Relaxed structures: I4/mmm OsAl2(101) on Fd-3m Si(110)

6 cells of OsAl2(101) on 4 of Si(110), with [010] along [1-1-1]; the film is strained by +0.1% and −0.4% in the plane and +0.3% along its normal. The learned potential PET-MAD placed the film on the substrate, for up to three pairs of terminations. DFT then relaxed up to 6 Å on each side of the interface, with the rest of the substrate held and the rest of the film rigid, and the same atoms of each slab alone.

The interface (96 Al, 8 H, 48 Os and 96 Si atoms), relaxed in r2SCAN+rVV10:
248
Lattice="7.6806 5.431 0 -7.6806 5.431 0 0 0 60.48" pbc="T T F"
H 0.008 2.223 7.024
H -5.749 4.58 7.024
H -1.909 4.58 7.024
H 1.932 4.58 7.024
H 5.772 4.58 7.024
H -3.832 7.654 7.024
H 0.008 7.654 7.024
H 3.848 7.654 7.024
Si 0.008 1.355 8.241
Si -5.753 5.451 8.24
Si -1.913 5.451 8.24
Si 1.927 5.451 8.24
Si 5.768 5.451 8.24
Si -3.832 6.786 8.241
Si 0.008 6.786 8.241
Si 3.849 6.786 8.241
Si -3.834 2.723 10.14
Si 0.006 2.723 10.14
Si 3.846 2.723 10.14
Si -5.754 4.077 10.139
Si -1.914 4.077 10.139
Si 1.927 4.077 10.139
Si 5.767 4.077 10.139
Si 0.006 8.154 10.14
Si 0.004 1.359 12.053
Si -5.758 5.435 12.054
Si -1.918 5.435 12.054
Si 1.922 5.435 12.054
Si 5.763 5.435 12.054
Si -3.836 6.79 12.053
Si 0.004 6.79 12.053
Si 3.844 6.79 12.053
Si -3.84 2.716 13.967
Si 0 2.716 13.967
Si 3.84 2.715 13.967
Si -5.76 4.073 13.967
Si -1.92 4.073 13.967
Si 1.92 4.073 13.967
Si 5.76 4.073 13.967
Si 0 8.146 13.967
Si 0 1.358 15.888
Si -5.76 5.431 15.888
Si -1.92 5.431 15.888
Si 1.92 5.431 15.888
Si 5.76 5.431 15.888
Si -3.84 6.789 15.888
Si 0 6.789 15.888
Si 3.84 6.789 15.888
Si -3.84 2.715 17.808
Si 0 2.716 17.808
Si 3.84 2.716 17.808
Si -5.76 4.073 17.808
Si -1.92 4.073 17.808
Si 1.92 4.073 17.808
Si 5.76 4.073 17.808
Si 0 8.146 17.808
Si 0 1.358 19.728
Si -5.76 5.431 19.728
Si -1.92 5.431 19.728
Si 1.92 5.431 19.728
Si 5.76 5.431 19.728
Si -3.84 6.789 19.728
Si 0 6.789 19.728
Si 3.84 6.789 19.728
Si -3.84 2.715 21.648
Si 0 2.716 21.648
Si 3.84 2.715 21.648
Si -5.76 4.073 21.648
Si -1.92 4.073 21.648
Si 1.92 4.073 21.648
Si 5.76 4.073 21.648
Si 0 8.146 21.648
Si 0 1.358 23.568
Si -5.76 5.431 23.568
Si -1.92 5.431 23.568
Si 1.92 5.431 23.568
Si 5.76 5.431 23.568
Si -3.84 6.789 23.568
Si 0 6.789 23.568
Si 3.84 6.789 23.568
Si -1.921 4.004 25.37
Si 3.831 2.76 25.496
Si 1.885 4.048 25.53
Si -5.749 4.093 25.512
Si 5.794 4.098 25.53
Si 3.815 8.103 25.474
Si 0.044 8.167 25.478
Si -0.011 2.668 25.567
Si -1.86 5.585 27.046
Si 3.756 6.623 27.321
Si -3.867 6.748 27.342
Si 0.108 6.742 27.342
Si -5.791 5.415 27.493
Si 5.811 5.478 27.484
Si 1.896 5.238 27.576
Si 0.008 1.487 27.693
Si -4.162 3.127 28.485
Si -2.118 4.071 28.673
Si -1.855 9.242 29.167
Si 0.087 8.097 29.272
Si -5.957 4.28 29.545
Si -3.634 7.623 29.501
Si -0.715 2.67 29.877
Si 2.166 4.429 29.895
Al 1.878 1.898 30.882
Al -2.008 4.851 30.875
Al 7.022 5.65 30.891
Al 0.632 6.366 30.885
Al 3.342 8.107 30.87
Al 4.407 3.944 31.137
Os 0.441 3.987 31.667
Os -6.034 5.001 31.827
Os -3.449 6.898 31.836
Os -0.924 8.682 31.786
Os -2.074 2.301 31.902
Os 2.889 5.836 31.879
Al -3.685 4.431 32.798
Al -1.165 6.283 32.845
Al 1.454 8.054 32.793
Al 0.191 1.67 32.914
Al 2.673 3.454 32.922
Al 5.323 5.416 32.937
Al -1.274 3.751 33.791
Al 1.273 5.552 33.796
Al -5.089 6.416 33.788
Al 3.837 7.377 33.803
Al -2.557 8.297 33.788
Al 0.023 10.044 33.782
Os -1.504 1.371 34.84
Os 1.039 3.173 34.808
Os -5.339 4.052 34.791
Os 3.608 4.975 34.814
Os -2.78 5.882 34.799
Os -0.226 7.684 34.777
Al 0.826 0.767 35.805
Al 3.385 2.58 35.806
Al -3.012 3.493 35.811
Al 5.946 4.401 35.809
Al -0.46 5.299 35.807
Al 2.103 7.107 35.808
Al -0.621 2.808 36.761
Al 1.939 4.618 36.761
Al -4.461 5.523 36.761
Al 4.499 6.429 36.761
Al -1.901 7.334 36.761
Al 0.659 9.144 36.761
Os 1.698 2.266 37.758
Os 4.259 4.076 37.758
Os -2.142 4.981 37.758
Os 6.819 5.886 37.758
Os 0.418 6.791 37.758
Os 2.979 8.602 37.758
Al -2.382 2.628 38.751
Al 0.179 4.438 38.751
Al -6.222 5.343 38.751
Al 2.739 6.248 38.751
Al -3.662 7.154 38.751
Al -1.101 8.964 38.751
Al 0.025 1.894 39.713
Al 2.586 3.704 39.713
Al -3.815 4.609 39.713
Al 5.146 5.514 39.713
Al -1.255 6.42 39.713
Al 1.305 8.23 39.713
Os -1.496 4.067 40.71
Os 1.065 5.877 40.71
Os -5.336 6.782 40.71
Os 3.625 7.688 40.71
Os -2.776 8.593 40.71
Os -0.215 10.403 40.71
Al -1.735 1.713 41.703
Al 0.825 3.524 41.703
Al -5.575 4.429 41.703
Al 3.385 5.334 41.703
Al -3.015 6.239 41.703
Al -0.455 8.05 41.703
Al 0.672 0.98 42.666
Al 3.232 2.79 42.666
Al -3.169 3.695 42.666
Al 5.792 4.6 42.666
Al -0.608 5.505 42.666
Al 1.952 7.316 42.666
Os -0.849 3.153 43.662
Os 1.711 4.963 43.662
Os -4.689 5.868 43.662
Os 4.271 6.774 43.662
Os -2.129 7.679 43.662
Os 0.431 9.489 43.662
Al -1.089 0.799 44.656
Al 1.471 2.61 44.656
Al -4.929 3.515 44.656
Al 4.032 4.42 44.656
Al -2.369 5.325 44.656
Al 0.191 7.136 44.656
Al -2.522 2.781 45.618
Al 0.038 4.591 45.618
Al -6.362 5.496 45.618
Al 2.598 6.402 45.618
Al -3.802 7.307 45.618
Al -1.242 9.117 45.618
Os -0.203 2.239 46.614
Os 2.357 4.049 46.614
Os -4.043 4.954 46.614
Os 4.918 5.859 46.614
Os -1.483 6.764 46.614
Os 1.077 8.575 46.614
Al 2.118 1.696 47.608
Al 4.678 3.506 47.608
Al -1.722 4.411 47.608
Al 7.238 5.316 47.608
Al 0.838 6.221 47.608
Al 3.398 8.032 47.608
Al -1.868 1.894 48.586
Al 0.692 3.704 48.586
Al -5.708 4.609 48.586
Al 3.252 5.514 48.586
Al -3.148 6.42 48.586
Al -0.588 8.23 48.586
Os 0.462 1.314 49.543
Os 3.023 3.125 49.543
Os -3.378 4.03 49.543
Os 5.583 4.935 49.543
Os -0.818 5.84 49.543
Os 1.742 7.65 49.543
Al -1.057 3.464 50.629
Al 1.503 5.275 50.629
Al -4.897 6.18 50.629
Al 4.064 7.085 50.629
Al -2.337 7.99 50.629
Al 0.223 9.8 50.629
Al -1.192 0.94 51.544
Al 1.368 2.75 51.544
Al -5.032 3.656 51.544
Al 3.928 4.561 51.544
Al -2.472 5.466 51.544
Al 0.088 7.276 51.544
Os -2.709 3.085 52.485
Os -0.149 4.896 52.485
Os -6.549 5.801 52.485
Os 2.412 6.706 52.485
Os -3.989 7.611 52.485
Os -1.429 9.421 52.485
Al -0.436 2.587 53.471
Al 2.124 4.397 53.471
Al -4.276 5.302 53.471
Al 4.684 6.207 53.471
Al -1.716 7.112 53.471
Al 0.844 8.923 53.471

The strained slab of I4/mmm OsAl2(101) alone (96 Al and 48 Os atoms), relaxed in r2SCAN+rVV10:
144
Lattice="7.6806 5.431 0 -7.6806 5.431 0 0 0 35.84" pbc="T T F"
Al 1.94 1.888 6.682
Al 4.5 3.698 6.682
Al -1.901 4.603 6.682
Al 7.06 5.508 6.682
Al 0.66 6.414 6.682
Al 3.22 8.224 6.682
Os -2.169 2.267 7.619
Os 0.392 4.077 7.619
Os -6.009 4.982 7.619
Os 2.952 5.887 7.619
Os -3.449 6.793 7.619
Os -0.889 8.603 7.619
Al 0.15 1.703 8.576
Al 2.71 3.513 8.576
Al -3.69 4.418 8.576
Al 5.27 5.323 8.576
Al -1.13 6.229 8.576
Al 1.43 8.039 8.576
Al -1.267 3.707 9.517
Al 1.293 5.517 9.517
Al -5.107 6.422 9.517
Al 3.853 7.328 9.517
Al -2.547 8.233 9.517
Al 0.013 10.043 9.517
Os -1.493 1.311 10.56
Os 1.067 3.121 10.56
Os -5.333 4.026 10.56
Os 3.627 4.931 10.56
Os -2.773 5.836 10.56
Os -0.213 7.647 10.56
Al 0.837 0.731 11.534
Al 3.397 2.541 11.534
Al -3.003 3.447 11.534
Al 5.957 4.352 11.534
Al -0.443 5.257 11.534
Al 2.117 7.067 11.534
Al -0.61 2.767 12.499
Al 1.95 4.578 12.499
Al -4.45 5.483 12.499
Al 4.51 6.388 12.499
Al -1.89 7.293 12.499
Al 0.67 9.103 12.499
Os 1.709 2.225 13.495
Os 4.269 4.035 13.495
Os -2.131 4.94 13.495
Os 6.83 5.846 13.495
Os 0.429 6.751 13.495
Os 2.989 8.561 13.495
Al -2.371 2.587 14.489
Al 0.189 4.397 14.489
Al -6.211 5.302 14.489
Al 2.75 6.208 14.489
Al -3.651 7.113 14.489
Al -1.091 8.923 14.489
Al 0.036 1.853 15.451
Al 2.596 3.663 15.451
Al -3.804 4.569 15.451
Al 5.157 5.474 15.451
Al -1.244 6.379 15.451
Al 1.316 8.189 15.451
Os -1.485 4.026 16.447
Os 1.076 5.837 16.447
Os -5.325 6.742 16.447
Os 3.636 7.647 16.447
Os -2.765 8.552 16.447
Os -0.205 10.362 16.447
Al -1.724 1.673 17.441
Al 0.836 3.483 17.441
Al -5.565 4.388 17.441
Al 3.396 5.293 17.441
Al -3.004 6.199 17.441
Al -0.444 8.009 17.441
Al 0.683 0.939 18.403
Al 3.243 2.749 18.403
Al -3.158 3.654 18.403
Al 5.803 4.56 18.403
Al -0.598 5.465 18.403
Al 1.963 7.275 18.403
Os -0.838 3.112 19.399
Os 1.722 4.923 19.399
Os -4.679 5.828 19.399
Os 4.282 6.733 19.399
Os -2.118 7.638 19.399
Os 0.442 9.448 19.399
Al 1.482 2.569 20.393
Al 4.042 4.379 20.393
Al -2.358 5.285 20.393
Al 6.603 6.19 20.393
Al 0.202 7.095 20.393
Al 2.762 8.905 20.393
Al -2.511 2.74 21.355
Al 0.049 4.551 21.355
Al -6.352 5.456 21.355
Al 2.609 6.361 21.355
Al -3.791 7.266 21.355
Al -1.231 9.076 21.355
Os -0.192 2.198 22.351
Os 2.368 4.008 22.351
Os -4.032 4.913 22.351
Os 4.928 5.819 22.351
Os -1.472 6.724 22.351
Os 1.088 8.534 22.351
Al 2.129 1.655 23.345
Al 4.689 3.465 23.345
Al -1.712 4.37 23.345
Al 7.249 5.276 23.345
Al 0.848 6.181 23.345
Al 3.409 7.991 23.345
Al -1.857 1.853 24.323
Al 0.703 3.663 24.323
Al -5.698 4.568 24.323
Al 3.263 5.474 24.323
Al -3.137 6.379 24.323
Al -0.577 8.189 24.323
Os 0.473 1.274 25.28
Os 3.033 3.084 25.28
Os -3.367 3.989 25.28
Os 5.594 4.894 25.28
Os -0.807 5.799 25.28
Os 1.753 7.61 25.28
Al -1.046 3.424 26.366
Al 1.514 5.234 26.366
Al -4.886 6.139 26.366
Al 4.074 7.044 26.366
Al -2.326 7.949 26.366
Al 0.234 9.76 26.366
Al -1.181 0.899 27.281
Al 1.379 2.71 27.281
Al -5.021 3.615 27.281
Al 3.939 4.52 27.281
Al -2.461 5.425 27.281
Al 0.099 7.236 27.281
Os -2.698 3.045 28.222
Os -0.138 4.855 28.222
Os -6.538 5.76 28.222
Os 2.422 6.665 28.222
Os -3.978 7.57 28.222
Os -1.418 9.381 28.222
Al -0.425 2.546 29.208
Al 2.135 4.356 29.208
Al -4.265 5.261 29.208
Al 4.695 6.167 29.208
Al -1.705 7.072 29.208
Al 0.855 8.882 29.208
